Crystal record: Sc2TiSe4 (Cmmm)

Sc2TiSe4 was built from Sc2HfSe4 (Cmmm; itself a constructed crystal) by replacing Hf by Ti.

Method
PBEsol: plane-wave DFT, gave the structure
HSE06: hybrid DFT, at the PBEsol geometry
PET-OMat-S: machine-learned potential, relaxed for itself
r2SCAN: meta-GGA DFT, relaxed for itself

Computing times, on virtual CPUs of a shared AMD EPYC server
Method | k-points | One run
PBEsol | 7×7×11 | 83 s on 1 CPU
r2SCAN | 7×7×11 | 97 s on 2 CPUs
HSE06 | 6×6×9 | 3.2 min on 12 CPUs
HISS | 4×4×6 | 2.6 min on 4 CPUs
PET-OMat-S | n/a | under 1 s on 1 CPU
PBEsol+DMFT (w2dynamics) | 10×6×6 | not given
One run is the wall time to compute the 7-atom cell from scratch, at fixed geometry with those k-points, plus any analysis of its bands, orbitals and charges, which differs between methods. DMFT's k-points and times are for primitive cells, which can have fewer atoms, and one run covers its bands and all the iterations of its loop.

HSE06 tends to make a metal's bands too wide and its moments too large, so a GGA is often nearer to measurement. The density of states is a broadened average over interpolated bands, and can be 20% or more from the value at the Fermi level itself. Bulk Sc2TiSe4 was computed with parallel spins. At its relaxed geometry under PBEsol, the lower of two antiparallel starts ends within 15 meV per magnetic atom, so the true order is left open.

Properties
Property | Method and value
Formation energy (eV/atom) | PBEsol gives −1.554, PET-OMat-S gives −1.507
Spin moment per atom (μB) | PBEsol gives 0.11, HSE06 gives 0.18, r2SCAN gives 0.20
Volume per atom (Å³) | PBEsol gives 21.13, PET-OMat-S gives 22.31
Bulk modulus (GPa) | PBEsol gives 68, PET-OMat-S gives 62
Density of states at E_F (states/eV per atom) | PBEsol gives 0.62, HSE06 gives 0.25, r2SCAN gives 0.43
Shear modulus (GPa) | PBEsol gives 43, PET-OMat-S gives 39
Debye temperature from elasticity (K) | PBEsol gives 349, PET-OMat-S gives 333
Highest phonon at Γ (cm⁻¹) | PBEsol gives 283, PET-OMat-S gives 266

It has no band gap in PBEsol, and the states at the Fermi level are mainly Ti d and Sc d. It has none in HSE06 either. Dynamical mean-field theory (PBEsol+DMFT in w2dynamics; U = 3.7 eV and J = 0.57 eV on Ti d; a static U of 3 eV on Se p) describes the paramagnet at 600 K. Such results depend on U and J, and some true Mott insulators stay metals. The paramagnet is a metal whose quasiparticles are damped, so its mass enhancement is rough. It has a mass enhancement of 1.7 and unscreened d moments of up to 0.8 μB.

Stability
At 0 K, PBEsol finds no imaginary vibration at the zone centre.

Structure
Orthorhombic, Cmmm (No. 65), with a = 7.652 Å, b = 10.469 Å, c = 3.692 Å
Sc 4e (1/4, 1/4, 0)
Se 4g (0.258, 0, 0), 4j (0, 0.2460, 1/2)
Ti 2c (0, 1/2, 1/2)